Relaxed point defects in SnSrCa2Te4 (I4/mmm)

Each is one defect in a periodic cell, named by the atoms that it adds and removes. Nearby atoms may have rearranged, and its site needn't be the most stable one. Unless it was free, the lattice is the bulk crystal's, which may come from another functional.

Te in place of one Sr atom (Ca12Sn6Sr5Te25, charge -4), loosely relaxed in r2SCAN+rVV10:
48
Lattice="3.2166 -9.6497 -6.4536 3.2166 9.6497 -6.4536 9.6497 -3.2166 6.4536" pbc="T T T"
Te 6.63 0.207 -10.257
Ca 9.673 -0.061 -9.649
Ca 6.42 -2.933 -9.339
Te 5.803 -0.72 -7.243
Sn 3.793 -2.539 -6.457
Te 6.346 3.045 -6.454
Sn 9.665 3.065 -6.451
Sr 6.372 -6.793 -6.432
Sn 9.675 -3.234 -6.388
Te 12.99 -3.158 -6.445
Te 9.59 -0.079 -6.431
Sr 12.851 0.027 -6.429
Sn 3.285 3.34 -6.397
Sr 6.299 6.244 -6.433
Te 6.774 -3.798 -6.194
Te 9.663 -9.645 -3.258
Ca 3.225 -6.396 -3.252
Te 3.234 -3.193 -3.261
Te 9.752 -3.222 -3.287
Ca 9.616 -0.013 -3.259
Ca 6.399 3.129 -3.283
Te 9.638 3.215 -3.265
Ca 9.662 -6.445 -3.213
Te 12.839 -6.404 -3.181
Ca 6.44 -3.265 -3.216
Te 6.408 -0.058 -3.202
Ca 3.181 0.002 -3.228
Te 3.21 3.269 -3.233
Ca 9.623 6.45 -3.202
Te 6.448 -6.505 -3.107
Te 12.86 0.038 -3.139
Te 6.397 6.38 -3.14
Ca 13.221 -3.168 -2.866
Sn 6.466 -0.037 -0.184
Te 12.848 -9.488 -0.068
Sr 9.363 -3.185 -0.105
Te 9.548 -6.417 -0.008
Te 6.257 -3.332 0.008
Te 3.332 -0.236 -0.021
Te 9.612 0.071 -0.042
Te 6.439 3.085 -0.022
Sr 9.64 3.282 0.025
Te 12.817 3.366 -0.009
Te 12.373 -2.871 0.211
Te 9.555 -3.209 3.098
Ca 9.651 -6.387 3.209
Ca 9.644 0.038 3.201
Sn 9.69 -2.986 6.267

Te in place of one Sr atom (Ca12Sn6Sr5Te25, charge -1, atomic moments summing to 0.6 μB), relaxed in r2SCAN+rVV10:
48
Lattice="3.2166 -9.6497 -6.4536 3.2166 9.6497 -6.4536 9.6497 -3.2166 6.4536" pbc="T T T"
Te 6.776 0.098 -10.163
Ca 6.409 -3.093 -9.574
Ca 6.471 3.221 -9.61
Te 5.591 -0.331 -7.583
Te 9.632 -6.416 -6.458
Sn 9.545 -3.155 -6.454
Sr 6.415 -6.463 -6.418
Te 6.526 -3.252 -6.359
Te 12.93 -3.237 -6.44
Te 9.536 0.004 -6.448
Sr 12.807 -0.021 -6.409
Sn 9.464 3.119 -6.444
Sn 3.187 3.205 -6.374
Te 6.454 3.163 -6.419
Sr 6.391 6.392 -6.415
Te 3.246 -3.223 -3.25
Te 9.7 -3.226 -3.293
Ca 9.653 0.001 -3.26
Te 9.704 3.229 -3.27
Te 9.762 -9.672 -3.233
Ca 6.63 -9.641 -3.165
Ca 9.665 -6.463 -3.229
Te 12.841 -6.456 -3.162
Ca 12.901 -3.264 -3.162
Ca 6.455 -3.18 -3.206
Te 6.466 0.005 -3.186
Ca 6.463 3.197 -3.246
Ca 12.903 3.18 -3.218
Te 3.256 3.285 -3.233
Te 6.468 -6.406 -3.136
Ca 3.325 0.02 -3.082
Te 12.892 -0.049 -3.112
Te 6.438 6.435 -3.139
Sn 6.395 0 -0.157
Sr 9.519 -3.233 -0.077
Te 12.843 -9.607 0.003
Te 9.692 -6.453 0.016
Te 6.371 -3.217 0.016
Te 3.324 -0.021 0.047
Te 9.723 -0.014 -0.003
Sr 9.616 3.193 0.008
Te 12.832 3.241 0.01
Sn 12.738 -6.455 0.054
Te 12.683 -3.162 0.304
Ca 6.452 -3.209 3.234
Te 9.754 -3.225 3.207
Ca 9.703 0.006 3.228
Sn 9.533 -3.239 6.228

Te in place of one Sr atom (Ca12Sn6Sr5Te25, charge -3, atomic moments summing to 0.6 μB), relaxed in r2SCAN+rVV10:
48
Lattice="3.2166 -9.6497 -6.4536 3.2166 9.6497 -6.4536 9.6497 -3.2166 6.4536" pbc="T T T"
Te 6.587 0.171 -10.055
Ca 9.686 -0.046 -9.662
Ca 6.411 -3.01 -9.358
Te 5.678 -1.094 -6.942
Sn 3.297 -9.417 -6.506
Sr 6.381 -6.735 -6.465
Sn 3.256 -2.651 -6.458
Te 9.554 -0.103 -6.459
Te 6.324 3.035 -6.486
Sn 9.593 3.042 -6.483
Sn 9.844 -3.26 -6.41
Te 13.085 -3.144 -6.423
Sr 12.83 0.032 -6.44
Sn 3.263 3.45 -6.431
Sr 6.346 6.26 -6.444
Te 6.981 -3.746 -6.226
Te 9.67 -9.638 -3.259
Te 3.242 -3.17 -3.299
Te 9.781 -3.215 -3.281
Ca 9.619 -0.002 -3.272
Ca 6.412 3.149 -3.295
Te 9.645 3.232 -3.287
Te 3.213 3.29 -3.266
Te 6.428 -6.478 -3.151
Ca 3.218 -6.391 -3.243
Ca 9.631 -6.438 -3.248
Te 12.817 -6.404 -3.2
Ca 6.465 -3.221 -3.244
Ca 3.217 0.025 -3.249
Te 6.423 -0.029 -3.179
Te 12.856 0.055 -3.151
Te 6.426 6.393 -3.154
Ca 13.123 -3.19 -2.968
Sn 6.476 -0.049 -0.171
Sr 9.421 -3.185 -0.067
Te 12.857 -9.438 -0.046
Te 9.492 -6.426 -0.019
Te 6.299 -3.332 -0.014
Te 3.337 -0.201 -0.023
Te 9.623 0.071 -0.038
Te 6.458 3.065 -0.039
Sr 9.642 3.282 -0.004
Te 12.843 3.391 0.008
Te 12.476 -2.815 0.127
Ca 9.643 -6.376 3.203
Ca 6.441 -3.187 3.236
Te 9.617 -3.193 3.161
Ca 9.639 0.035 3.197

Te in place of one Ca atom (Ca11Sn6Sr6Te25, charge +2), relaxed in r2SCAN+rVV10:
48
Lattice="3.2166 -9.6497 -6.4536 3.2166 9.6497 -6.4536 9.6497 -3.2166 6.4536" pbc="T T T"
Ca 6.444 -3.292 -9.695
Te 6.454 0.155 -9.739
Te 6.441 3.202 -9.623
Te 6.444 3.212 -6.585
Sr 6.404 -6.437 -6.488
Te 6.41 -3.226 -6.488
Sn 9.638 -3.221 -6.454
Te 12.852 -3.237 -6.466
Te 9.624 -0.001 -6.462
Sr 12.819 -0.022 -6.49
Te 9.625 -6.439 -6.422
Sr 6.406 -0.023 -6.446
Sr 6.419 6.444 -6.439
Te 9.668 -9.639 -3.308
Te 3.212 -3.379 -3.286
Te 9.651 -3.232 -3.3
Ca 9.55 -0.02 -3.255
Te 3.244 3.205 -3.323
Te 9.626 3.192 -3.325
Ca 6.467 -9.675 -3.245
Te 12.903 -6.462 -3.158
Te 6.272 -6.413 -3.19
Ca 9.739 -6.445 -3.225
Ca 12.845 -3.252 -3.238
Ca 6.446 -3.189 -3.243
Ca 3.194 0.046 -3.24
Te 6.371 0.003 -3.179
Te 12.977 -0.034 -3.183
Ca 12.826 3.218 -3.245
Te 6.398 6.422 -3.172
Ca 9.631 6.431 -3.239
Ca 6.424 3.215 -3.146
Te 9.659 -0.013 -0.053
Te 9.628 -6.453 -0.026
Sn 6.473 -6.431 0.011
Sn 12.876 -6.432 -0.027
Te 6.416 -3.222 -0.014
Sr 9.629 -3.234 -0.014
Te 12.845 -3.238 -0.003
Te 3.204 -0.001 -0.03
Sn 6.382 -0.012 -0.002
Sn 12.797 -0.013 -0.012
Sr 9.636 3.204 -0.018
Te 12.849 3.217 -0.011
Sn 12.821 6.414 -0.041
Te 12.821 -9.655 0.07
Ca 9.656 -0.02 3.145
Te 9.641 -3.218 3.296

Te in place of one Ca atom (Ca11Sn6Sr6Te25, charge -2), relaxed in r2SCAN+rVV10:
48
Lattice="3.2166 -9.6497 -6.4536 3.2166 9.6497 -6.4536 9.6497 -3.2166 6.4536" pbc="T T T"
Te 6.961 -0.419 -9.891
Ca 6.445 -3.392 -9.676
Te 5.28 1.926 -9.674
Sr 6.411 0.179 -6.742
Sn 3.29 -9.546 -6.459
Sn 9.64 -3.159 -6.51
Te 12.855 -3.227 -6.477
Te 6.458 -3.124 -6.459
Te 9.702 0.033 -6.456
Sn 3.317 3.253 -6.455
Sr 6.447 -6.371 -6.369
Te 9.674 -6.396 -6.411
Sn 3.213 -3.243 -6.366
Te 3.242 6.46 -6.449
Sr 13.026 -0.031 -6.208
Te 6.494 3.324 -6.223
Te 3.22 -3.155 -3.295
Ca 6.369 -3.219 -3.251
Te 9.587 -3.183 -3.286
Ca 3.22 -0.005 -3.254
Ca 9.463 0.027 -3.25
Te 9.679 3.282 -3.264
Te 9.793 -9.652 -3.232
Ca 6.712 -9.554 -3.221
Ca 9.678 -6.431 -3.181
Te 12.893 -6.418 -3.198
Ca 12.708 -3.278 -3.239
Te 6.374 0.024 -3.232
Te 3.279 3.17 -3.247
Te 6.487 6.45 -3.165
Te 6.511 -6.404 -3.128
Ca 6.49 3.244 -3.147
Te 12.469 0.361 -3.027
Te 12.957 -9.58 -0.2
Sn 6.372 -6.41 -0.049
Te 9.696 -6.438 0.016
Sr 3.228 -3.179 -0.04
Te 6.446 -3.178 -0.005
Sr 9.652 -3.211 -0.014
Te 12.85 -3.233 -0.005
Sn 6.47 0.029 -0.018
Te 9.642 0.006 -0.026
Te 3.281 0.052 -0.031
Sr 9.681 3.218 -0.016
Ca 9.701 -6.27 3.234
Ca 6.449 -3.197 3.239
Ca 9.721 0.038 3.159
Te 9.647 -3.142 3.26

Te in place of one Ca atom (Ca11Sn6Sr6Te25, charge -4), relaxed in r2SCAN+rVV10:
48
Lattice="3.2166 -9.6497 -6.4536 3.2166 9.6497 -6.4536 9.6497 -3.2166 6.4536" pbc="T T T"
Te 6.639 -0.629 -9.972
Ca 6.459 -3.547 -9.711
Te 5.715 2.528 -9.123
Sn 3.797 3.194 -7.177
Sr 6.432 0.26 -6.814
Te 3.278 6.359 -6.559
Te 6.497 -3.135 -6.456
Te 3.25 -0.074 -6.507
Te 9.639 0.036 -6.513
Sr 6.405 -6.407 -6.357
Sn 3.253 -3.234 -6.414
Te 12.87 -3.17 -6.441
Sn 9.646 -3.127 -6.447
Sn 9.63 3.248 -6.423
Te 9.669 -6.398 -6.29
Te 6.735 3.317 -5.821
Te 12.08 0.199 -3.363
Ca 6.436 -9.61 -3.259
Te 9.672 -9.638 -3.269
Ca 6.4 -3.244 -3.253
Te 9.653 -3.172 -3.293
Te 3.24 -3.115 -3.315
Ca 3.121 -0.003 -3.271
Te 12.889 -6.404 -3.174
Ca 13.158 -2.89 -3.249
Te 6.224 -0.004 -3.21
Ca 9.207 0.051 -3.25
Te 3.255 3.091 -3.205
Te 9.665 3.328 -3.169
Te 6.535 -6.411 -3.092
Ca 9.698 -6.39 -3.143
Te 6.487 6.444 -3.127
Ca 6.444 3.248 -2.899
Te 12.899 -9.672 -0.153
Sr 3.243 -3.258 -0.052
Sr 9.707 -3.157 -0.059
Sr 9.731 -9.61 0.049
Te 9.781 -6.387 0.006
Te 6.468 -3.185 -0.002
Sn 0.075 -0.007 0.013
Te 3.186 -0.013 -0.008
Sn 6.498 0.02 0.001
Te 9.524 0.043 -0.03
Sr 9.715 3.256 0.049
Ca 9.682 -6.447 3.197
Te 9.603 -3.209 3.191
Ca 9.695 0.015 3.175
Ca 6.431 -3.189 3.253

Te in place of one Ca atom (Ca11Sn6Sr6Te25, charge -1, atomic moments summing to 0.6 μB), relaxed in r2SCAN+rVV10:
48
Lattice="3.2166 -9.6497 -6.4536 3.2166 9.6497 -6.4536 9.6497 -3.2166 6.4536" pbc="T T T"
Te 6.929 -0.373 -9.876
Ca 6.438 -3.388 -9.677
Te 5.419 2.024 -9.531
Sr 6.427 0.064 -6.6
Te 6.47 -3.187 -6.461
Sn 9.646 -3.178 -6.494
Te 9.679 0.027 -6.47
Te 3.237 6.451 -6.45
Sr 6.432 -6.41 -6.378
Te 9.667 -6.403 -6.439
Te 12.909 -3.173 -6.416
Sn 3.248 3.258 -6.433
Sn 3.198 -3.24 -6.347
Te 6.457 3.259 -6.328
Te 9.786 -9.642 -3.265
Te 3.218 -3.155 -3.296
Te 9.615 -3.171 -3.297
Te 3.271 3.167 -3.27
Te 9.672 3.277 -3.273
Ca 6.705 -9.561 -3.241
Ca 9.681 -6.406 -3.205
Te 12.893 -6.396 -3.184
Ca 6.378 -3.24 -3.241
Ca 12.759 -3.223 -3.199
Ca 3.221 -0.015 -3.246
Te 6.384 0.014 -3.216
Ca 9.484 0.031 -3.245
Ca 6.482 3.233 -3.182
Te 6.474 6.44 -3.176
Te 6.512 -6.415 -3.139
Te 12.527 0.329 -3.099
Te 12.908 -9.633 -0.116
Sn 6.405 -6.41 -0.082
Sn 0.083 0.089 -0.058
Te 9.677 -6.395 0.009
Sr 3.226 -3.203 -0.043
Te 6.442 -3.184 -0.002
Sr 9.648 -3.178 -0.018
Te 12.858 -3.232 -0.002
Te 3.277 0.024 -0.036
Sn 6.466 0.024 -0.025
Te 9.65 0.038 -0.009
Sr 9.671 3.255 -0.012
Sr 9.727 -9.609 0.096
Ca 9.694 -6.271 3.225
Ca 6.443 -3.201 3.244
Ca 9.71 0.057 3.2
Te 9.644 -3.134 3.277

Te in place of one Ca atom (Ca11Sn6Sr6Te25, charge -3, atomic moments summing to 0.6 μB), relaxed in r2SCAN+rVV10:
48
Lattice="3.2166 -9.6497 -6.4536 3.2166 9.6497 -6.4536 9.6497 -3.2166 6.4536" pbc="T T T"
Te 6.739 -0.514 -9.892
Ca 6.475 -3.47 -9.704
Te 5.397 2.377 -9.308
Sn 3.716 3.117 -6.985
Sr 6.418 0.171 -6.728
Sn 9.671 -3.16 -6.475
Te 3.23 -0.069 -6.476
Te 9.647 0.025 -6.491
Te 3.278 6.392 -6.519
Sn 3.327 -9.642 -6.412
Sr 6.422 -6.41 -6.385
Sn 3.245 -3.274 -6.386
Te 6.473 -3.155 -6.45
Te 12.867 -3.177 -6.432
Te 9.678 -6.407 -6.345
Te 6.686 3.289 -5.991
Te 9.713 -9.635 -3.26
Te 9.666 -3.175 -3.292
Te 3.22 -3.139 -3.295
Ca 3.156 0.007 -3.253
Te 12.172 0.388 -3.295
Ca 6.529 -9.611 -3.248
Ca 9.683 -6.403 -3.169
Te 12.898 -6.391 -3.184
Ca 6.387 -3.251 -3.248
Ca 12.972 -3.094 -3.233
Te 6.272 -0.003 -3.22
Ca 9.284 0.019 -3.243
Te 3.273 3.133 -3.243
Te 9.647 3.335 -3.218
Te 6.501 -6.422 -3.113
Te 6.5 6.436 -3.141
Ca 6.464 3.243 -3.004
Te 12.914 -9.644 -0.142
Sn 6.452 -6.419 -0.014
Te 9.746 -6.383 -0.003
Sr 3.248 -3.236 -0.035
Te 6.469 -3.191 -0.002
Sr 9.686 -3.162 -0.037
Te 3.21 0.002 -0.013
Sn 6.518 0.017 0.006
Te 9.547 0.035 -0.03
Sr 9.713 3.246 0.011
Sr 9.736 -9.615 0.091
Ca 9.682 -6.295 3.212
Te 9.623 -3.147 3.229
Ca 9.717 0.047 3.179
Ca 6.443 -3.186 3.252

Sr in place of one Te atom (Ca12Sn6Sr7Te23, charge +2), relaxed in r2SCAN+rVV10:
48
Lattice="3.2166 -9.6497 -6.4536 3.2166 9.6497 -6.4536 9.6497 -3.2166 6.4536" pbc="T T T"
Ca 6.45 -3.262 -9.672
Te 6.415 -0.066 -9.747
Ca 9.625 -0.091 -9.717
Ca 6.419 3.024 -9.384
Sr 3.295 -5.241 -6.556
Sn 9.721 -3.276 -6.476
Te 12.882 -3.301 -6.458
Te 9.546 -0.079 -6.489
Sr 6.456 6.369 -6.468
Sr 6.708 -6.587 -6.429
Te 6.273 -3.371 -6.447
Sn 3.193 -2.283 -6.391
Sr 12.641 -0.151 -6.445
Sr 6.39 -0.108 -6.441
Sn 9.587 3.182 -6.426
Te 3.262 6.51 -6.449
Te 6.488 3.147 -6.327
Te 3.234 -3.378 -3.403
Te 9.686 -3.306 -3.298
Ca 12.873 -3.252 -3.282
Ca 9.627 -0.076 -3.298
Te 9.672 3.137 -3.3
Te 9.704 -9.72 -3.239
Te 6.367 -6.516 -3.203
Ca 9.653 -6.519 -3.201
Ca 6.458 -3.303 -3.234
Te 6.378 -0.082 -3.155
Ca 3.18 -0.016 -3.159
Te 12.917 -0.032 -3.186
Ca 6.453 3.147 -3.174
Te 3.132 3.195 -3.229
Ca 12.868 3.169 -3.217
Ca 9.646 6.35 -3.227
Te 6.428 6.354 -3.174
Te 12.862 -6.602 -3.071
Te 9.681 -0.056 -0.171
Sn 12.856 -12.22 -0.006
Te 9.86 -6.577 0.009
Te 6.423 -3.285 -0.013
Sr 9.599 -3.315 -0.025
Te 12.83 -2.776 0.021
Te 3.128 -0.074 -0.004
Sn 6.42 -0.042 -0.012
Sn 12.855 0.388 -0.002
Te 6.567 3.145 0.03
Sr 9.737 3.152 0.008
Ca 9.636 -0.192 2.849
Te 9.639 -3.274 3.283

Sr in place of one Te atom (Ca12Sn6Sr7Te23, charge +4), loosely relaxed in r2SCAN+rVV10:
48
Lattice="3.2166 -9.6497 -6.4536 3.2166 9.6497 -6.4536 9.6497 -3.2166 6.4536" pbc="T T T"
Sr 7.489 0.238 -10.87
Ca 6.336 -3.559 -9.654
Te 6.368 -3.171 -6.488
Sn 9.386 -3.214 -6.475
Te 12.684 -3.222 -6.546
Sr 6.471 -6.41 -6.414
Te 9.644 -6.422 -6.418
Te 9.632 -0.014 -6.377
Te 6.455 3.214 -6.428
Sn 9.561 3.196 -6.398
Sr 6.398 6.461 -6.443
Te 3.24 -6.596 -6.298
Sr 12.923 0.013 -6.336
Sr 6.423 0.023 -6.206
Te 9.446 -3.26 -3.333
Te 3.144 -3.051 -3.274
Te 9.631 3.246 -3.28
Te 10.063 -9.658 -3.192
Te 6.172 -6.724 -3.151
Ca 9.668 -6.451 -3.222
Ca 6.314 -3.211 -3.204
Ca 12.484 -3.224 -3.217
Ca 3.264 0.015 -3.164
Ca 9.629 0.012 -3.152
Te 3.324 3.101 -3.247
Ca 6.475 3.221 -3.165
Ca 12.798 3.176 -3.233
Te 6.168 6.757 -3.185
Te 12.894 -6.343 -3.144
Ca 3.101 -6.016 -3.111
Te 12.871 -0.092 -3.099
Te 6.441 0 -3.038
Ca 7.194 -9.642 -2.915
Sn 12.294 6.312 -0.538
Sr 9.593 -3.231 -0.085
Te 9.642 -6.444 -0.003
Sn 12.723 -6.422 0.01
Te 6.392 -3.234 -0.016
Te 12.862 -3.232 -0.038
Sn 12.831 -0.062 0.015
Sr 9.608 3.179 0.012
Te 12.816 3.271 0.05
Te 3.444 0.013 0.059
Sn 6.544 -0.007 0.06
Te 9.759 -0.019 0.058
Ca 6.36 -3.227 3.123
Te 9.619 -3.238 3.201
Ca 9.863 0.023 3.282

Sr in place of one Te atom (Ca12Sn6Sr7Te23, charge -2, atomic moments summing to 0.9 μB), loosely relaxed in r2SCAN+rVV10:
48
Lattice="3.2166 -9.6497 -6.4536 3.2166 9.6497 -6.4536 9.6497 -3.2166 6.4536" pbc="T T T"
Ca 6.396 -3.303 -9.728
Te 6.479 -0.265 -9.665
Ca 6.35 2.773 -9.685
Ca 9.629 -0.169 -9.64
Te 12.665 -3.437 -6.588
Sr 6.4 -6.533 -6.465
Sn 9.668 -3.374 -6.484
Sn 9.576 3.057 -6.496
Sn 3.273 3.509 -6.537
Te 6.044 -3.291 -6.375
Sr 12.756 -0.28 -6.443
Te 9.561 -0.184 -6.434
Sr 6.338 -0.071 -6.381
Te 6.457 3.108 -6.398
Sr 6.409 6.33 -6.405
Sn 3.475 -1.707 -5.304
Ca 12.926 -3.418 -3.495
Te 9.607 -3.416 -3.369
Te 12.825 -6.661 -3.273
Ca 9.611 -6.618 -3.273
Te 12.797 -0.075 -3.26
Te 9.701 3.071 -3.334
Te 3.328 3.198 -3.325
Te 9.738 -9.835 -3.238
Te 6.401 -6.612 -3.19
Ca 6.336 -3.345 -3.208
Ca 9.67 -0.177 -3.216
Ca 6.505 3.099 -3.234
Ca 12.913 3.085 -3.234
Te 6.456 6.288 -3.174
Te 3.176 -3.829 -3.088
Te 6.528 -0.09 -3.057
Ca 3.324 0.117 -2.894
Te 12.871 -2.711 -0.599
Sr 12.565 -7.58 -0.204
Sn 12.856 -10.71 -0.09
Te 9.491 -6.687 -0.072
Sr 9.797 -3.459 -0.106
Te 9.748 -0.164 -0.051
Sr 9.662 3.022 -0.067
Te 6.489 -3.38 -0.012
Te 6.412 3.04 -0.016
Te 12.835 3.403 -0.016
Sn 6.452 -0.155 0.051
Te 3.392 -0.108 0.146
Te 9.841 -3.462 3.124
Ca 9.763 -0.327 3.096
Ca 6.555 -3.387 3.178

Sr in place of one Te atom (Ca12Sn6Sr7Te23, charge +3, atomic moments summing to 0.2 μB), loosely relaxed in r2SCAN+rVV10:
48
Lattice="3.2166 -9.6497 -6.4536 3.2166 9.6497 -6.4536 9.6497 -3.2166 6.4536" pbc="T T T"
Sr 7.222 0.711 -10.77
Ca 6.373 -3.323 -9.634
Sn 9.459 -3.257 -6.46
Te 12.778 -3.295 -6.496
Te 9.631 -6.454 -6.417
Sr 6.461 -6.369 -6.435
Te 6.411 -3.163 -6.446
Sr 12.894 -0.053 -6.382
Sr 6.405 0.035 -6.401
Te 9.634 -0.034 -6.423
Sn 9.555 3.178 -6.404
Te 6.431 3.251 -6.416
Sr 6.398 6.501 -6.399
Te 3.219 -6.438 -6.317
Te 9.565 -3.275 -3.314
Te 3.29 3.23 -3.258
Te 9.655 3.197 -3.274
Ca 12.811 3.167 -3.276
Ca 9.603 6.372 -3.288
Te 9.966 -9.695 -3.224
Ca 9.654 -6.477 -3.219
Ca 12.694 -3.276 -3.185
Ca 6.378 -3.189 -3.21
Te 3.174 -2.945 -3.24
Ca 9.638 -0.026 -3.183
Ca 6.472 3.232 -3.178
Te 6.222 -6.63 -3.141
Te 12.865 -6.423 -3.122
Te 12.887 -0.09 -3.127
Te 6.447 0.014 -3.119
Ca 3.275 0.119 -3.144
Te 6.327 6.516 -3.148
Ca 7.047 -9.758 -3.029
Ca 3.087 -5.869 -3.035
Sn 12.428 6.066 -0.495
Sr 9.59 -3.283 -0.076
Te 9.652 -6.497 -0.013
Sn 12.749 -6.423 0.016
Te 6.39 -3.245 -0.007
Te 12.833 -3.225 0.02
Te 9.697 -0.073 0.043
Sn 12.784 -0.13 -0.007
Sn 6.461 -0.028 0.028
Sr 9.595 3.125 0.027
Te 12.81 3.127 -0.026
Te 3.289 0.044 0.164
Te 9.644 -3.243 3.219
Ca 9.808 0.024 3.279

Sr in place of one Te atom (Ca12Sn6Sr7Te23, charge -1, atomic moments summing to 0.4 μB), loosely relaxed in r2SCAN+rVV10:
48
Lattice="3.2166 -9.6497 -6.4536 3.2166 9.6497 -6.4536 9.6497 -3.2166 6.4536" pbc="T T T"
Ca 6.403 -3.308 -9.726
Te 6.47 -0.259 -9.735
Ca 6.359 2.783 -9.675
Ca 9.629 -0.176 -9.645
Te 12.699 -3.414 -6.582
Sr 6.428 -6.538 -6.452
Sn 9.704 -3.375 -6.487
Sr 12.796 -0.245 -6.461
Sr 6.423 -0.05 -6.498
Sn 9.6 3.087 -6.472
Te 6.134 -3.275 -6.36
Te 9.608 -0.178 -6.447
Te 6.471 3.111 -6.415
Sr 6.418 6.335 -6.395
Sn 3.569 -1.672 -5.301
Ca 12.924 -3.413 -3.493
Te 9.632 -3.413 -3.359
Te 9.706 -9.836 -3.278
Ca 9.64 -6.624 -3.254
Te 12.785 -0.089 -3.254
Te 9.673 3.048 -3.321
Te 3.295 3.188 -3.324
Ca 9.738 6.255 -3.271
Te 12.841 -6.66 -3.232
Te 6.414 -6.625 -3.176
Ca 6.393 -3.421 -3.172
Te 6.377 -0.169 -3.151
Ca 9.629 -0.179 -3.236
Ca 6.475 3.071 -3.242
Ca 12.882 3.074 -3.229
Te 6.444 6.271 -3.166
Te 3.174 -3.801 -3.097
Ca 3.181 0.133 -2.839
Te 12.873 -2.734 -0.553
Sr 12.669 -7.623 -0.151
Sn 12.864 -10.733 -0.1
Sr 9.731 -3.405 -0.094
Te 9.717 -0.143 -0.071
Sn 12.88 0.319 -0.089
Te 9.605 -6.641 -0.046
Te 6.468 -3.38 -0.006
Sn 6.41 -0.145 0.034
Te 6.42 3.031 -0.018
Sr 9.661 3.042 -0.042
Te 12.849 3.361 -0.021
Te 3.349 -0.107 0.153
Te 9.777 -3.463 3.131
Ca 9.723 -0.305 3.087

Ca in place of one Te atom (Ca13Sn6Sr6Te23, charge +2), loosely relaxed in r2SCAN+rVV10:
48
Lattice="3.2166 -9.6497 -6.4536 3.2166 9.6497 -6.4536 9.6497 -3.2166 6.4536" pbc="T T T"
Te 6.423 -0.06 -9.756
Ca 6.45 -3.264 -9.677
Ca 9.637 -0.091 -9.714
Ca 6.434 3.043 -9.431
Te 6.235 -3.361 -6.454
Sn 9.726 -3.28 -6.472
Te 12.879 -3.318 -6.456
Sr 12.672 -0.161 -6.452
Te 9.565 -0.077 -6.48
Sr 6.448 6.38 -6.471
Sr 6.625 -6.565 -6.437
Sn 3.231 -2.288 -6.387
Sr 6.411 -0.093 -6.448
Te 6.489 3.159 -6.354
Sn 9.588 3.175 -6.426
Te 3.236 6.504 -6.449
Te 3.237 -3.379 -3.415
Te 9.708 -9.733 -3.251
Te 9.693 -3.316 -3.29
Ca 12.877 -3.255 -3.278
Ca 9.638 -0.084 -3.279
Te 9.671 3.127 -3.288
Te 3.162 3.193 -3.258
Te 6.386 -6.517 -3.188
Ca 9.646 -6.532 -3.202
Ca 6.463 -3.303 -3.233
Te 6.388 -0.084 -3.163
Ca 3.193 -0.015 -3.167
Te 12.92 -0.04 -3.187
Ca 6.452 3.145 -3.183
Ca 12.864 3.155 -3.218
Ca 9.646 6.339 -3.232
Te 6.427 6.354 -3.173
Te 12.86 -6.624 -3.042
Ca 12.863 -8.344 -0.112
Te 9.676 -0.074 -0.135
Sn 12.869 -12.172 -0.019
Te 9.882 -6.602 0.01
Te 6.424 -3.28 -0.013
Sr 9.603 -3.333 -0.017
Te 12.843 -2.781 0.015
Te 3.118 -0.061 -0.01
Sn 6.431 -0.039 -0.011
Sn 12.859 0.375 0.002
Te 6.521 3.149 0.031
Sr 9.699 3.13 0.022
Ca 9.652 -0.192 2.909
Te 9.646 -3.285 3.287

Ca in place of one Te atom (Ca13Sn6Sr6Te23, charge +4), loosely relaxed in r2SCAN+rVV10:
48
Lattice="3.2166 -9.6497 -6.4536 3.2166 9.6497 -6.4536 9.6497 -3.2166 6.4536" pbc="T T T"
Te 6.445 0.025 -9.729
Ca 9.647 0.003 -9.677
Ca 6.479 -3.173 -9.627
Ca 6.467 3.173 -9.384
Te 9.47 -0.025 -6.506
Sr 6.548 -6.38 -6.425
Te 12.865 -3.402 -6.428
Sn 9.78 -3.322 -6.44
Te 6.444 -3.143 -6.371
Te 3.168 0.114 -6.358
Sr 6.346 0.072 -6.412
Sn 9.626 3.169 -6.429
Sn 3.349 3.326 -6.439
Te 3.261 6.452 -6.44
Sn 3.273 9.444 -6.447
Sr 12.473 -0.31 -6.27
Te 6.381 3.3 -6.317
Sn 3.615 -2.693 -6.027
Ca 9.603 -0.052 -3.352
Te 12.919 -6.538 -3.305
Ca 9.571 -6.413 -3.31
Te 9.713 -3.267 -3.297
Te 9.692 3.159 -3.349
Te 6.372 -6.439 -3.209
Ca 12.889 -3.309 -3.218
Te 3.268 -3.228 -3.219
Ca 6.471 3.24 -3.152
Ca 12.872 3.153 -3.236
Te 3.199 3.261 -3.213
Ca 9.69 6.367 -3.194
Ca 6.506 -3.223 -3.144
Te 12.968 -0.057 -3.123
Ca 3.213 0.041 -3.099
Te 6.394 -0.007 -3.1
Te 6.463 6.455 -3.122
Te 9.991 -9.678 -2.997
Ca 11.909 -8.136 -1.081
Te 9.638 -0.183 -0.3
Sn 6.529 -0.078 -0.094
Sr 9.673 3.048 -0.11
Te 9.544 -6.666 0.022
Sr 9.615 -3.442 -0.039
Te 6.45 -3.263 0.042
Te 6.478 3.147 0.012
Sr 3.285 -3.112 0.094
Te 3.129 0.091 0.056
Ca 9.832 -0.265 2.626
Te 9.686 -3.311 3.28
